Relaxed surfaces of Ti4Ge3Si (P21/m)

Miller indices refer to the conventional cell with roughly a = 5.1 Å, b = 3.7 Å, c = 13.4 Å, beta = 90.1°. A slab's termination, or an adsorbate's site, needn't be the most stable one. Unless it was free, the lattice is the bulk crystal's, which may come from another functional.

A (11-4) slab (30 Ge, 10 Si and 40 Ti atoms), relaxed in r2SCAN:
80
Lattice="6.2837 0 0 -2.4768 17.8727 0 0 0 24.7659" pbc="T T F"
Ge 4.087 13.4 7.334
Si 2.203 4.482 7.426
Ti 3.02 15.81 7.604
Ge 5.196 0.55 7.691
Ti 1.127 6.887 7.663
Ge 0.81 9.493 7.703
Ge 3.179 8.582 7.791
Ge -1.207 17.48 7.768
Ge -0.186 4.565 7.997
Ti 4.121 2.967 8.068
Ti 3.972 6.129 8.134
Ti -0.2 11.934 8.084
Si 1.745 13.506 8.101
Ti -0.38 15.041 8.173
Ti 0.985 2.232 8.52
Ti 2.848 11.192 8.533
Ti 0.689 17.746 9.51
Ti -1.192 8.782 9.573
Si -0.108 6.46 9.774
Ge 1.815 15.418 9.778
Ge 5.334 1.551 10.12
Ti 1.891 4.858 10.065
Ge 0.956 10.502 10.147
Ti 3.857 13.806 10.076
Ge 2.893 2.414 10.169
Ti 1.874 8.063 10.194
Ge -1.497 11.339 10.158
Ti 3.824 17.004 10.214
Ti 5.081 4.108 10.63
Ge 3.876 6.433 10.647
Ti 0.675 13.071 10.628
Si -0.489 15.383 10.646
Ti 0.973 1.871 11.777
Ti 2.896 10.783 11.825
Ge -0.332 17.442 11.946
Si 4.033 8.496 11.959
Ti -0.272 6.861 12.336
Ti 4.121 1.127 12.43
Ge 3.153 3.578 12.403
Ge 0.696 4.41 12.363
Ti -0.304 10.056 12.405
Ge -1.232 12.521 12.406
Ge 2.604 13.339 12.36
Ti 1.675 15.804 12.361
Ge 1.704 8.418 12.82
Si 3.623 17.364 12.807
Ti -1.524 15.077 12.941
Ti 2.876 6.117 12.989
Ge -0.027 1.555 14.119
Ti 5.051 3.88 14.136
Si 1.861 10.478 14.12
Ti 0.697 12.789 14.138
Ge 0.956 5.574 14.597
Ge 4.798 6.436 14.646
Ti 3.831 8.856 14.552
Ge 2.869 14.521 14.608
Ge 0.416 15.358 14.619
Ti -0.502 17.798 14.572
Ti 1.958 3.13 14.701
Ti 3.798 12.055 14.69
Si 3.957 1.528 14.992
Ge -0.443 10.442 14.988
Ti 2.563 17.078 15.193
Ti 0.683 8.115 15.256
Ti 2.863 5.755 16.246
Ti -1.476 14.668 16.233
Ti -0.123 1.859 16.632
Ti 1.752 10.819 16.593
Ti -0.273 5.021 16.698
Si -0.373 12.354 16.665
Ti 1.572 13.926 16.682
Ge 4.034 3.422 16.769
Ge 2.578 8.38 16.997
Ge -1.807 17.279 16.975
Ti 2.722 1.101 17.103
Ge 4.936 7.438 17.075
Ge 0.562 16.368 17.063
Ti 4.635 10.051 17.162
Si 1.645 3.506 17.34
Ge 3.568 12.461 17.432

A (114) slab (30 Ge, 10 Si and 40 Ti atoms), relaxed in r2SCAN:
80
Lattice="6.2837 0 0 2.3933 17.9134 0 0 0 24.8246" pbc="T T F"
Ge 3.692 8.007 7.365
Ge 8.032 16.974 7.392
Ti 2.611 5.561 7.652
Ti 6.978 14.549 7.67
Ge 4.66 3.881 7.781
Ge 6.681 11.943 7.758
Si 2.38 2.975 7.866
Si 2.687 12.859 7.863
Ge 1.265 7.93 7.988
Ge 5.597 16.905 8.028
Ti 1.243 0.614 8.131
Ti 5.609 9.543 8.096
Ti 5.456 6.321 8.16
Ti 3.506 15.253 8.172
Ti 4.432 1.302 8.632
Ti 2.416 10.267 8.605
Ti 6.572 3.61 9.528
Ti 4.608 12.608 9.534
Ge 1.401 5.974 9.81
Ge 5.757 14.935 9.835
Ti 3.368 7.666 10.092
Si 6.737 10.922 10.11
Ti 7.697 16.663 10.129
Si 6.354 1.114 10.247
Ge 2.429 1.963 10.162
Ti 3.407 4.375 10.211
Ge 4.385 10.076 10.216
Ti 7.742 13.281 10.205
Ge 5.314 6.092 10.682
Ti 6.542 8.417 10.697
Ge 3.356 15.036 10.683
Ti 4.628 17.336 10.732
Ti 4.386 1.609 11.785
Ti 2.385 10.607 11.756
Ge 5.555 3.925 11.973
Ge 3.629 12.883 11.992
Ti 1.224 2.368 12.441
Ti 1.211 5.642 12.383
Ge 2.203 8.072 12.415
Si 4.562 8.9 12.383
Ti 5.59 11.279 12.402
Ti 5.522 14.645 12.422
Si 6.55 17.024 12.441
Ge 2.625 17.851 12.409
Ge 7.483 13.041 12.833
Ge 3.164 4.085 12.852
Ti 4.333 6.401 13.04
Ti 2.443 15.317 13.069
Ge 3.405 1.918 14.143
Ti 6.484 8.587 14.092
Ge 1.473 10.888 14.141
Ti 4.57 17.507 14.127
Ti 5.312 3.636 14.613
Si 2.365 6.897 14.577
Ti 3.37 12.642 14.62
Ge 6.727 15.847 14.609
Ti 5.351 0.344 14.733
Ge 6.29 6.048 14.663
Ti 3.415 9.26 14.696
Si 4.375 15.002 14.715
Ge 1.035 2.036 15.015
Ge 5.355 10.989 14.99
Ti 2.146 4.4 15.297
Ti 6.504 13.316 15.291
Ti 4.287 6.708 16.193
Ti 2.412 15.657 16.219
Ti 3.263 1.69 16.665
Ti 1.192 7.396 16.694
Ti 7.606 10.671 16.653
Ti 5.503 16.381 16.729
Ge 1.17 0.08 16.836
Ge 5.515 9.019 16.796
Ge 4.058 4.129 17.044
Si 6.339 5.035 16.959
Si 2.141 13.065 16.961
Ge 4.431 13.981 17.067
Ti 6.108 2.449 17.172
Ti 4.134 11.375 17.155
Ge 3.08 8.95 17.433
Ge 5.027 0.004 17.459

A (100) slab (18 Ge, 6 Si and 24 Ti atoms), relaxed in r2SCAN:
48
Lattice="3.7009 0 0 0 13.3055 0 0 0 28.5855" pbc="T T F"
Ge 0.925 3.145 7.391
Ti 2.776 1.426 7.547
Si 0.925 9.807 7.464
Ti 2.776 8.128 7.577
Ge 0.925 12.931 8.031
Ge 0.925 6.318 8.094
Ti 2.776 11.142 8.621
Ti 2.776 4.484 8.654
Ti 0.925 2.194 9.901
Ti 0.925 8.807 9.9
Ge 2.776 0.35 9.975
Ge 2.776 6.983 10.018
Si 2.776 3.638 11.026
Ti 0.925 5.436 10.986
Ge 2.776 10.308 11.028
Ti 0.925 12.152 11.007
Ti 2.776 1.212 12.425
Ge 0.925 3.043 12.53
Ti 2.776 7.917 12.464
Si 0.925 9.704 12.537
Ge 0.925 6.342 13.44
Ge 0.925 12.98 13.46
Ti 2.776 11.143 13.633
Ti 2.776 4.512 13.665
Ti 0.925 8.833 14.921
Ti 0.925 2.202 14.953
Ge 2.776 0.365 15.126
Ge 2.776 7.002 15.145
Si 2.776 3.641 16.048
Ti 0.925 5.428 16.121
Ge 2.776 10.302 16.055
Ti 0.925 12.133 16.16
Ti 2.776 1.193 17.578
Ge 0.925 3.037 17.557
Ti 2.776 7.908 17.599
Si 0.925 9.707 17.559
Ge 0.925 6.362 18.567
Ge 0.925 12.995 18.61
Ti 2.776 4.538 18.685
Ti 2.776 11.151 18.685
Ti 0.925 8.861 19.932
Ti 0.925 2.203 19.964
Ge 2.776 7.027 20.492
Ge 2.776 0.414 20.554
Ti 0.925 5.217 21.009
Ti 0.925 11.919 21.039
Si 2.776 3.538 21.122
Ge 2.776 10.2 21.195

A (112) slab (24 Ge, 8 Si and 32 Ti atoms), relaxed in r2SCAN:
64
Lattice="6.2837 0 0 -1.9661 14.6007 0 0 0 25.3232" pbc="T T F"
Ge 2.404 6.216 7.427
Si -1.711 13.5 7.52
Ge 5.599 2.375 8.029
Ge 1.474 9.696 8.054
Ti 1.254 4.018 8.242
Ti 3.373 11.357 8.272
Ge 3.173 2.389 8.546
Ti 4.275 4.757 8.589
Ge -0.956 9.755 8.612
Ti 0.233 12.105 8.614
Ti 0.41 7.346 8.805
Ti 2.539 14.576 8.807
Ti 1.124 0.853 9.11
Ti 3.281 8.143 9.141
Si 2.378 5.864 9.828
Ge -1.731 13.161 9.893
Ge 0 5.136 10.1
Si 2.18 12.432 10.148
Ti 5.302 2.783 10.707
Ti 1.157 10.138 10.736
Ge 3.356 1.085 10.858
Ge -0.753 8.387 10.883
Ti 2.158 3.646 11.076
Ti 4.36 10.915 11.13
Ti 4.312 6.122 11.434
Ti 0.244 13.395 11.477
Ge 0.971 1.416 11.667
Ge 3.111 8.718 11.669
Ti 1.195 6.951 11.839
Ti 3.319 14.307 11.866
Si 0.198 4.65 12.51
Ge 2.371 11.954 12.549
Ge 4.126 3.879 12.774
Si 0.016 11.182 12.813
Ti 3.179 1.525 13.457
Ti -0.981 8.881 13.484
Ge 3.386 7.114 13.654
Ge -0.758 14.416 13.656
Ti -0.03 2.437 13.846
Ti 2.186 9.71 13.889
Ti 2.138 4.917 14.193
Ti 4.339 12.187 14.247
Ge 0.967 7.445 14.441
Ge 5.108 0.147 14.465
Ti 5.341 5.694 14.587
Ti 1.196 13.05 14.616
Si 4.317 3.4 15.175
Ge 0.213 10.697 15.223
Ge 1.944 2.671 15.43
Si 4.119 9.968 15.495
Ti 1.056 0.379 16.213
Ti 3.216 7.689 16.183
Ti 3.958 1.256 16.517
Ti -0.196 8.486 16.518
Ti -0.02 3.727 16.709
Ge 1.169 6.078 16.711
Ti 2.222 11.076 16.734
Ge 3.324 13.444 16.777
Ti 3.125 4.476 17.051
Ti -1.04 11.814 17.081
Ge 5.023 6.137 17.269
Ge 0.898 13.457 17.294
Si 1.925 2.332 17.803
Ge 4.093 9.616 17.897

A (11-1) slab (24 Ge, 8 Si and 32 Ti atoms), relaxed in r2SCAN:
64
Lattice="6.2837 0 0 -2.2215 13.6308 0 0 0 26.661" pbc="T T F"
Ti 4.066 2.572 7.772
Si 2.164 4.13 7.809
Ge 3.062 7.586 7.817
Ti 0.934 1.785 7.944
Ge -0.23 4.029 8.274
Ge 5.327 0.245 8.539
Ge 2.927 0.743 9.028
Ti 1.062 6.238 8.998
Ti 3.988 5.334 9.121
Ti 1.935 9.615 9.088
Ti -1.305 8.766 9.195
Ge -0.069 11.217 9.168
Si 3.905 10.934 9.887
Ti 1.89 3.166 10.257
Ge 3.111 7.446 10.304
Ti -1.288 13.382 10.303
Ti 5.071 2.265 10.399
Ti 1.877 12.395 10.533
Ge 0.648 8.136 10.66
Si -0.08 4.755 10.769
Ge 3.889 4.285 11.513
Ge 3.123 0.949 11.633
Ti 5.061 6.815 11.836
Ti -0.256 10.321 11.762
Ti 2.823 9.444 11.923
Ge 0.717 1.698 12.048
Ti 1.866 5.899 11.98
Ge 4.015 11.911 12.209
Si 1.693 11.484 12.943
Ti 5.073 0.381 13.209
Ti -0.256 3.826 13.23
Ge 0.947 8.066 13.164
Ti -0.297 13.053 13.431
Ti 2.88 2.867 13.452
Ge 4.784 8.813 13.497
Si 4.038 5.395 13.718
Ge 1.716 4.968 14.452
Ge 0.952 1.55 14.613
Ti 2.909 7.435 14.738
Ti 3.865 10.98 14.681
Ti 0.67 10.064 14.825
Ti -0.297 6.557 14.899
Ge 4.83 2.299 15.028
Ge 1.842 12.593 15.148
Si -0.473 12.123 15.892
Ge -1.2 8.743 16.001
Ti 3.854 4.484 16.128
Ti 2.882 0.983 16.262
Ti 6.062 0.082 16.404
Ti 0.735 3.497 16.358
Ge 2.62 9.433 16.357
Si 1.826 5.945 16.774
Ge -0.483 5.662 17.493
Ti 0.753 8.113 17.466
Ti 1.743 11.544 17.54
Ge 5.026 2.505 17.633
Ti 3.796 7.264 17.573
Ti -1.614 10.641 17.663
Ge 2.625 3.003 18.122
Ge -0.323 12.849 18.387
Ti 0.735 1.463 18.717
Ge 2.669 9.293 18.844
Ti 3.887 0.675 18.889
Si 3.567 12.749 18.852

A (11-2) slab (24 Ge, 8 Si and 32 Ti atoms), relaxed in r2SCAN:
64
Lattice="6.2837 0 0 1.8825 14.5757 0 0 0 25.4131" pbc="T T F"
Ge 5.315 0.5 7.439
Ge 3.095 7.782 7.468
Ge 6.253 11.621 8.069
Si 2.189 4.32 8.163
Ti 4.125 2.712 8.282
Ti 1.981 10.034 8.317
Ti 0.93 1.959 8.566
Ge 6.083 4.3 8.649
Ti 4.964 9.268 8.589
Si 3.905 11.581 8.75
Ti 5.186 13.962 8.819
Ti 1.102 6.653 8.88
Ti 4.001 5.815 9.16
Ti 1.826 13.081 9.197
Ge 5.333 0.831 9.9
Ge 3.128 8.129 9.937
Ge 2.875 1.589 10.129
Ge 6.942 8.882 10.118
Ti 1.888 3.958 10.77
Ti 6.039 11.263 10.782
Si 6.202 5.595 10.897
Ge 4.021 12.905 10.903
Ti 5.072 3.12 11.093
Ti 2.839 10.439 11.094
Ti 0.976 0.583 11.526
Ti 5.081 7.834 11.557
Ge 3.882 5.319 11.724
Si 1.699 12.625 11.738
Ti 1.844 6.967 11.891
Ti 5.983 14.258 11.913
Ge 3.152 2.045 12.598
Ge 7.231 9.337 12.61
Ge 0.697 2.84 12.815
Ge 4.784 10.123 12.803
Ti 6.032 5.203 13.5
Ti 3.887 12.493 13.523
Si 4.032 6.836 13.675
Ge 1.849 14.141 13.689
Ti 2.873 4.302 13.887
Ti 6.934 11.627 13.856
Ti 5.06 1.765 14.321
Ti 2.892 9.021 14.319
Ge 1.71 6.556 14.51
Si 5.813 13.865 14.516
Ti 1.96 0.927 14.643
Ti 5.976 8.198 14.632
Ge 0.974 3.295 15.284
Ge 5.073 10.579 15.295
Ge 4.8 4.054 15.514
Ge 2.603 11.332 15.476
Ti 3.905 6.38 16.216
Ti 8.013 13.646 16.253
Ti 4.629 12.807 16.533
Ti 6.829 5.498 16.595
Si 1.826 7.879 16.663
Ge 4.049 0.585 16.764
Ti 2.919 2.925 16.847
Ti 7.051 10.193 16.824
Ti 6.007 2.173 17.131
Ti 3.751 9.427 17.096
Si 1.659 0.564 17.25
Ge 5.761 7.84 17.344
Ge 2.637 11.679 17.945
Ge 4.817 4.384 17.974

A (110) slab (24 Ge, 8 Si and 32 Ti atoms), relaxed in r2SCAN:
64
Lattice="6.2837 0 0 -0.0418 13.3054 0 0 0 25.9883" pbc="T T F"
Ti 5.289 1.258 7.77
Ti 2.096 2.098 7.777
Ti 5.19 7.923 7.784
Ti 2.154 8.779 7.806
Ge 3.345 12.953 8.039
Si 0.195 3.621 8.135
Ge 3.338 6.3 8.059
Ge 0.159 10.305 8.061
Ge 0.994 0.032 8.623
Ge 4.127 3.278 8.648
Ge 0.945 6.731 8.612
Si 4.133 9.921 8.719
Ti 2.093 4.485 9.662
Ti 5.267 5.466 9.701
Ti 2.109 11.107 9.691
Ti 5.235 12.14 9.684
Ti 3.127 1.217 10.301
Ti 6.246 2.142 10.332
Ti 3.084 7.904 10.306
Ti -0.002 8.8 10.353
Si 4.275 3.6 11.178
Ge 1.177 6.364 11.223
Ge 4.274 10.257 11.209
Ge 1.146 13.007 11.212
Ge 5.069 0.351 11.781
Ge 1.959 2.999 11.792
Ge 5.04 7.001 11.772
Si 1.954 9.658 11.812
Ti 6.23 4.488 12.574
Ti 3.142 5.412 12.622
Ti -0.023 11.121 12.612
Ti 3.098 12.106 12.613
Ti 0.964 1.192 13.375
Ti 4.085 2.177 13.376
Ti 0.92 7.887 13.366
Ti 4.115 8.81 13.414
Si 2.109 3.641 14.177
Ge 5.306 6.297 14.216
Ge 2.103 10.299 14.196
Ge 5.277 12.947 14.207
Ge 2.917 0.292 14.777
Ge 6.072 3.041 14.779
Ge 2.886 6.934 14.765
Si 6.071 9.699 14.81
Ti 4.064 4.499 15.635
Ti 0.978 5.395 15.682
Ti 4.1 11.157 15.656
Ti 0.935 12.082 15.687
Ti 5.111 1.159 16.305
Ti 1.953 2.192 16.297
Ti 5.079 7.833 16.287
Ti 1.97 8.814 16.326
Si 6.213 3.378 17.27
Ge 6.219 10.021 17.34
Ge 3.117 6.568 17.377
Ge 3.068 13.267 17.365
Ge 0.717 0.346 17.949
Ge 3.903 2.994 17.927
Ge 0.725 6.999 17.93
Si 3.867 9.678 17.854
Ti 1.908 4.519 18.183
Ti 5.156 5.376 18.204
Ti 1.967 11.201 18.211
Ti 5.057 12.041 18.218

A (20-1) slab (30 Ge, 10 Si and 40 Ti atoms), relaxed in r2SCAN:
80
Lattice="3.7009 0 0 0 27.0718 0 0 0 27.9618" pbc="T T F"
Ge 2.776 0.982 7.245
Ge 2.776 24.426 7.53
Ti 0.925 2.653 7.725
Ti 0.925 26.473 8.128
Ge 2.776 7.504 8.449
Si 2.776 4.17 8.726
Ti 0.925 9.166 8.889
Ti 2.776 22.068 8.87
Si 0.925 23.844 9.021
Ge 0.925 20.174 9.066
Ti 0.925 5.92 9.336
Ti 2.776 18.411 9.46
Ge 2.776 14.271 9.738
Ti 2.776 1.498 9.873
Ge 2.776 10.812 9.851
Ti 0.925 16.002 10.218
Ge 0.925 3.274 10.315
Ti 2.776 25.025 10.397
Ti 0.925 12.638 10.575
Ge 0.925 26.843 10.642
Ti 2.776 8.135 11.086
Ge 2.776 20.65 11.122
Ti 0.925 22.494 11.241
Si 0.925 9.902 11.431
Ti 2.776 4.533 11.642
Si 2.776 17.167 11.581
Ge 0.925 6.39 11.838
Ti 0.925 18.964 11.814
Ge 2.776 0.181 12.351
Ti 2.776 14.574 12.396
Ti 0.925 2.019 12.571
Ge 2.776 23.759 12.65
Ti 2.776 11.086 12.759
Ge 0.925 16.322 12.959
Ge 0.925 12.885 13.125
Ti 0.925 25.549 13.099
Ge 2.776 6.72 13.587
Ti 0.925 8.573 13.637
Ti 2.776 21.138 13.678
Si 2.776 3.261 13.89
Si 0.925 22.878 14.071
Ti 0.925 5.001 14.284
Ti 2.776 17.566 14.325
Ge 0.925 19.418 14.374
Ge 2.776 13.254 14.837
Ti 2.776 0.59 14.863
Ge 2.776 9.816 15.003
Ti 0.925 15.053 15.203
Ge 0.925 2.38 15.311
Ti 2.776 24.12 15.391
Ti 0.925 11.564 15.566
Ge 0.925 25.958 15.611
Ti 2.776 7.174 16.148
Ge 2.776 19.749 16.124
Ti 0.925 21.606 16.32
Si 0.925 8.972 16.381
Si 2.776 16.237 16.531
Ti 2.776 3.645 16.721
Ge 0.925 5.489 16.84
Ti 0.925 18.003 16.876
Ge 2.776 26.368 17.32
Ti 2.776 13.5 17.387
Ti 0.925 1.113 17.565
Ge 2.776 22.864 17.646
Ti 2.776 10.137 17.744
Ge 0.925 15.326 18.111
Ti 0.925 24.641 18.088
Ge 0.925 11.867 18.224
Ti 0.925 7.728 18.502
Ti 2.776 20.219 18.626
Si 2.776 2.294 18.941
Ge 2.776 5.964 18.896
Ti 0.925 4.071 19.092
Ti 2.776 16.973 19.073
Si 0.925 21.969 19.235
Ge 0.925 18.635 19.513
Ti 2.776 26.737 19.834
Ti 2.776 23.486 20.237
Ge 0.925 1.713 20.432
Ge 0.925 25.157 20.716

A (10-1) slab (18 Ge, 6 Si and 24 Ti atoms), relaxed in r2SCAN:
48
Lattice="3.7009 0 0 0 14.2232 0 0 0 27.7959" pbc="T T F"
Ge 2.776 10.655 7.146
Ge 2.776 0.098 7.561
Ge 0.925 6.135 7.913
Ti 2.776 4.299 7.955
Ti 2.776 8.06 8.026
Ti 0.925 12.568 8.097
Ti 0.925 1.76 8.28
Si 0.925 9.78 8.487
Si 2.776 2.691 9.814
Ge 2.776 6.216 9.982
Ti 2.776 10.662 10.073
Ti 2.776 14.195 10.212
Ti 0.925 4.423 10.367
Ti 0.925 8.017 10.423
Ge 0.925 12.39 10.644
Ge 0.925 1.63 11.019
Ge 2.776 8.999 12.043
Ge 2.776 12.477 12.409
Ti 2.776 2.608 12.597
Ti 2.776 6.225 12.587
Ti 0.925 10.668 12.833
Ti 0.925 0.012 12.997
Ge 0.925 4.408 12.986
Si 0.925 7.881 13.253
Si 2.776 0.958 14.543
Ge 2.776 4.431 14.81
Ti 2.776 8.827 14.799
Ti 2.776 12.394 14.963
Ti 0.925 2.614 15.209
Ti 0.925 6.231 15.199
Ge 0.925 10.586 15.387
Ge 0.925 14.063 15.753
Ge 2.776 7.209 16.777
Ge 2.776 10.672 17.152
Ti 2.776 0.822 17.373
Ti 2.776 4.416 17.429
Ti 0.925 8.868 17.584
Ti 0.925 12.401 17.723
Ge 0.925 2.623 17.814
Si 0.925 6.149 17.982
Si 2.776 13.282 19.309
Ti 2.776 7.08 19.516
Ti 2.776 10.495 19.699
Ti 0.925 0.779 19.77
Ti 0.925 4.54 19.841
Ge 2.776 2.705 19.883
Ge 0.925 8.741 20.235
Ge 0.925 12.407 20.65

A (011) slab (18 Ge, 6 Si and 24 Ti atoms), relaxed in r2SCAN:
48
Lattice="5.0782 0 0 -0.0517 13.8105 0 0 0 26.0023" pbc="T T F"
Ge 1.961 4.101 7.465
Ti 4.508 3.322 7.711
Ge 0.488 7.424 8.327
Ti 3.016 6.401 8.438
Ge 4.261 0.963 8.464
Ti 1.869 1.892 8.959
Ti 4.548 9.737 9.331
Si 2.001 10.658 9.278
Si 3.201 4.218 9.604
Ti 0.556 5.07 9.691
Ge 0.698 13.56 9.958
Ti 3.156 12.93 10.102
Ge 4.205 7.453 10.434
Ti 1.809 8.378 10.6
Ti 4.348 2.319 10.901
Ge 1.696 3.132 11.177
Ge 3.271 10.679 11.356
Ti 0.651 11.467 11.492
Ti 3.199 5.461 11.828
Ge 0.787 6.346 12.001
Ge 4.331 0.089 12.193
Ti 1.87 0.842 12.391
Ti 4.438 8.732 12.69
Si 1.755 9.587 12.917
Si 3.271 3.232 13.085
Ti 0.588 4.086 13.312
Ti 3.156 11.977 13.612
Ge 0.695 12.73 13.809
Ge 4.24 6.472 14.001
Ti 1.828 7.358 14.174
Ti 4.375 1.351 14.51
Ge 1.756 2.14 14.647
Ge 3.331 9.686 14.825
Ti 0.679 10.5 15.102
Ti 3.217 4.441 15.402
Ge 0.821 5.366 15.569
Ti 1.819 13.7 15.901
Ge 4.277 13.07 16.044
Ti 4.471 7.749 16.311
Si 1.825 8.601 16.399
Si 3.026 2.161 16.724
Ti 0.479 3.082 16.672
Ti 3.157 10.926 17.043
Ge 0.766 11.855 17.538
Ti 2.01 6.418 17.564
Ge 4.539 5.395 17.676
Ti 0.519 9.497 18.291
Ge 3.066 8.718 18.537
